Relaxed structures from a DFT study of C2H6 adsorbed on bare C54-TiSi2(001)

They can include metastable forms and reference structures, such as a clean host or a free molecule. Learned potentials proposed many of the starting structures, and made any amorphous part.

A slab (64 Si and 32 Ti atoms), relaxed in optB88-vdW with the first 48 atoms held:
96
Lattice="12.6778 0 0 -1.7814 12.6219 0 0 0 27.2808" pbc="T T F"
Si 5.014 0.257 5.052
Ti 2.265 0.789 5.052
Si 12.195 1.321 5.052
Si 9.545 1.835 5.052
Ti 6.797 2.366 5.052
Si 4.05 2.899 5.052
Si 1.398 3.412 5.052
Ti 11.329 3.945 5.052
Si 8.581 4.476 5.052
Si 5.93 4.99 5.052
Ti 3.183 5.522 5.052
Si 0.434 6.054 5.052
Si 10.462 6.568 5.052
Ti 7.714 7.1 5.052
Si 4.966 7.632 5.052
Si 2.316 8.146 5.052
Ti -0.433 8.677 5.052
Si 9.498 9.21 5.052
Si 6.847 9.723 5.052
Ti 4.099 10.256 5.052
Si 1.351 10.787 5.052
Si -1.299 11.3 5.052
Ti 8.631 11.833 5.052
Si 5.883 12.365 5.052
Ti 0 0 7.201
Si 9.93 0.532 7.201
Si 7.279 1.046 7.201
Ti 4.532 1.578 7.201
Si 1.783 2.11 7.201
Si 11.811 2.623 7.201
Ti 9.063 3.156 7.201
Si 6.315 3.688 7.201
Si 3.665 4.201 7.201
Ti 0.916 4.733 7.201
Si 10.847 5.265 7.201
Si 8.196 5.779 7.201
Ti 5.448 6.311 7.201
Si 2.701 6.843 7.201
Si 0.049 7.357 7.201
Ti 9.98 7.889 7.201
Si 7.231 8.421 7.201
Si 4.581 8.934 7.201
Ti 1.834 9.466 7.201
Si -0.914 9.999 7.201
Si 9.113 10.512 7.201
Ti 6.364 11.045 7.201
Si 3.617 11.576 7.201
Si 0.966 12.089 7.201
Ti 6.32 0.008 9.316
Si 8.113 2.141 9.345
Si 9.995 4.181 9.339
Si 1.879 5.742 9.347
Ti -0.881 6.31 9.339
Si 9.159 6.8 9.328
Si 6.267 7.422 9.334
Si 0.912 8.412 9.331
Si 7.303 12.067 9.344
Si 3.57 0.569 9.367
Si 0.896 1.089 9.352
Ti 10.871 1.566 9.407
Si 5.459 2.591 9.378
Ti 2.731 3.159 9.358
Si -0.015 3.751 9.355
Ti 7.24 4.744 9.407
Si 4.549 5.248 9.399
Ti 3.645 7.89 9.448
Si 10.908 8.869 9.442
Si 5.403 10.079 9.382
Si 2.737 10.533 9.351
Ti 0.004 11.065 9.437
Si 9.96 11.556 9.377
Ti 8.169 9.455 9.472
Si 7.646 6.928 11.233
Ti 8.579 0.82 11.44
Ti 0.35 2.471 11.446
Ti 1.551 7.116 11.429
Si 1.272 0.036 11.525
Si 11.366 0.094 11.526
Si 5.879 1.193 11.539
Si 3.179 1.831 11.54
Si 10.256 2.957 11.478
Si 7.729 3.324 11.481
Ti 4.928 3.82 11.519
Si 2.248 4.54 11.49
Ti 9.71 5.475 11.479
Si 4.47 6.398 11.532
Ti 5.807 8.76 11.507
Si 3.057 9.405 11.498
Si 0.519 9.489 11.479
Ti 10.562 10.261 11.504
Ti 2.195 11.857 11.47
Si -0.241 5.194 11.584
Si 7.412 10.971 11.556
Si 4.891 11.424 11.578
Si 11.465 7.49 11.675
Si 8.425 8.981 12.245
